Relaxed crystal structures

BaMg4Pd (Pmma), relaxed in r2SCAN:
{"group": "Pmma", "cell": {"a": 8.9, "b": 4.382, "c": 8.131}, "sites": [["Ba", "2e", 0.25, 0, 0.4137], ["Mg", "2a", 0, 0, 0], ["Mg", "2f", 0.25, 0.5, 0.0402], ["Mg", "4j", 0.0696, 0.5, 0.7302], ["Pd", "2e", 0.25, 0, 0.8199]]}

Hf4PdAg (P4/mmm), relaxed in r2SCAN:
{"group": "P4/mmm", "cell": {"a": 3.23, "c": 11.371}, "sites": [["Hf", "2g", 0, 0, 0.3301], ["Hf", "2h", 0.5, 0.5, 0.1529], ["Pd", "1a", 0, 0, 0], ["Ag", "1d", 0.5, 0.5, 0.5]]}

PdAuTe4 (P2/m), relaxed in r2SCAN:
{"group": "P2/m", "cell": {"a": 5.279, "b": 4.093, "c": 7.467, "beta": 89.78}, "sites": [["Pd", "1a", 0, 0, 0], ["Au", "1f", 0, 0.5, 0.5], ["Te", "2m", 0.2385, 0, 0.6738], ["Te", "2n", 0.296, 0.5, 0.1253]]}

PdAuTe4 (P-3m1), relaxed in r2SCAN:
{"group": "P-3m1", "cell": {"a": 4.127, "c": 10.337}, "sites": [["Pd", "1a", 0, 0, 0], ["Au", "1b", 0, 0, 0.5], ["Te", "2d", "1/3", "2/3", 0.1323], ["Te", "2d", "1/3", "2/3", 0.6455]]}

Sr4RhPd (C2/c), relaxed in r2SCAN:
{"group": "C2/c", "cell": {"a": 9.781, "b": 14.359, "c": 6.906, "beta": 124.86}, "sites": [["Sr", "8f", 0.1273, 0.175, 0.097], ["Sr", "8f", 0.2044, 0.4416, 0.263], ["Rh", "4e", 0, 0.0017, 0.25], ["Pd", "4e", 0, 0.6367, 0.25]]}

Sr4RuPd (C2/c), relaxed in r2SCAN:
{"group": "C2/c", "cell": {"a": 9.777, "b": 14.423, "c": 6.733, "beta": 123.32}, "sites": [["Sr", "8f", 0.128, 0.1762, 0.0973], ["Sr", "8f", 0.2045, 0.4433, 0.2678], ["Ru", "4e", 0, 0.0021, 0.25], ["Pd", "4e", 0, 0.6373, 0.25]]}
